Relaxed surfaces of Sn4SbSe7 (Cm)

Miller indices refer to the conventional cell with roughly a = 13.3 Å, b = 4.1 Å, c = 13.0 Å, beta = 104.4°. A slab's termination, or an adsorbate's site, needn't be the most stable one. Unless it was free, the lattice is the bulk crystal's, which may come from another functional.

A (001) slab (1 Sb, 7 Se and 4 Sn atoms), relaxed in r2SCAN+rVV10 with the first 2 atoms held:
12
Lattice="4.1097 0 0 -2.0548 6.4723 0 0 0 24.5421" pbc="T T F"
Se 0 0.854 12.312
Sn 2.055 2.751 12.58
Se 2.055 5.531 7.09
Sb 0 3.87 7.917
Se 2.055 2.01 9.173
Sn 0 0.204 9.587
Se 0 4.861 10.306
Se 0 4.758 14.362
Sn 0 0.081 14.944
Se 2.055 1.906 15.276
Sn 0 3.905 16.967
Se 2.055 5.747 17.44

A (001) slab (1 Sb, 7 Se and 4 Sn atoms), relaxed in r2SCAN+rVV10 with the first 2 atoms held:
12
Lattice="4.1097 0 0 -2.0548 6.4723 0 0 0 24.5867" pbc="T T F"
Sn 0 3.769 11.785
Se 2.055 5.649 12.23
Se 0 0.753 7.118
Sn 2.055 2.585 7.504
Se 0 4.671 9.167
Sn 2.055 6.453 9.652
Se 2.055 1.803 10.133
Se 2.055 2.003 14.01
Sb 0 0.365 15.029
Se 0 5.078 15.972
Sn 2.055 3.21 16.406
Se 0 1.594 17.385

A (201) slab (3 Sb, 21 Se and 12 Sn atoms), relaxed in r2SCAN+rVV10 with the first 12 atoms held:
36
Lattice="4.1097 0 0 -2.0548 15.4858 0 0 0 28.467" pbc="T T F"
Se 2.055 5.686 12.221
Se 0 14.849 12.748
Sb 0 7.592 13.04
Se 0 2.561 13.533
Sn 0 12.197 13.617
Se 2.055 9.322 13.753
Sn 0 0.035 14.496
Sn 2.055 3.525 15.189
Se 0 6.422 15.438
Se 2.055 13.012 15.369
Se 2.055 0.86 16.178
Sn 2.055 8.131 16.246
Se 0 1.358 7.461
Se 2.055 10.779 7.849
Sb 2.055 3.149 7.902
Se 0 13.988 8.329
Se 0 5.219 8.718
Sn 2.055 8.178 8.796
Sn 0 11.623 9.488
Sn 2.055 15.167 9.748
Se 2.055 2.423 10.447
Se 0 9.032 10.45
Sn 0 4.185 11.048
Se 2.055 12.288 11.225
Se 0 9.699 17.317
Se 0 3.407 17.844
Sb 2.055 11.671 18.006
Se 2.055 6.533 18.605
Se 0 13.427 18.614
Sn 0 0.784 18.706
Sn 2.055 3.965 19.66
Sn 0 7.43 20.201
Se 2.055 1.479 20.491
Se 2.055 10.814 20.639
Sn 0 12.555 21.216
Se 0 4.858 21.259

A (101) slab (3 Sb, 21 Se and 12 Sn atoms), relaxed in r2SCAN+rVV10 with the first 21 atoms held:
36
Lattice="4.1097 0 0 0 20.1461 0 0 0 30.7901" pbc="T T F"
Se 0 3.68 11.299
Se 0 13.935 12.839
Se 2.055 17.228 12.792
Se 2.055 1.298 13.662
Sn 0 3.156 14.012
Sn 0 18.579 14.151
Sn 0 11.589 14.349
Sn 2.055 15.027 14.36
Se 2.055 4.936 14.64
Sb 0 6.987 14.952
Se 2.055 8.841 15.205
Se 2.055 12.819 15.838
Se 0 16.249 15.78
Se 0 2.243 16.698
Se 2.055 19.096 16.745
Se 0 6.459 17.567
Sn 2.055 8.317 17.918
Sn 2.055 3.594 18.057
Sn 0 0.042 18.266
Sn 2.055 16.749 18.255
Se 0 10.097 18.546
Sb 0 17.281 6.998
Se 2.055 18.981 7.274
Se 0 16.216 9.288
Sn 2.055 18.096 10.119
Se 0 19.851 10.95
Sb 2.055 1.814 11.067
Se 2.055 1.281 19.657
Se 0 17.986 19.721
Se 2.055 7.394 20.453
Se 0 4.177 20.66
Sn 0 8.933 21.399
Sn 0 1.921 22.202
Sn 2.055 5.268 22.3
Se 0 6.62 23.422
Se 2.055 3.079 23.712
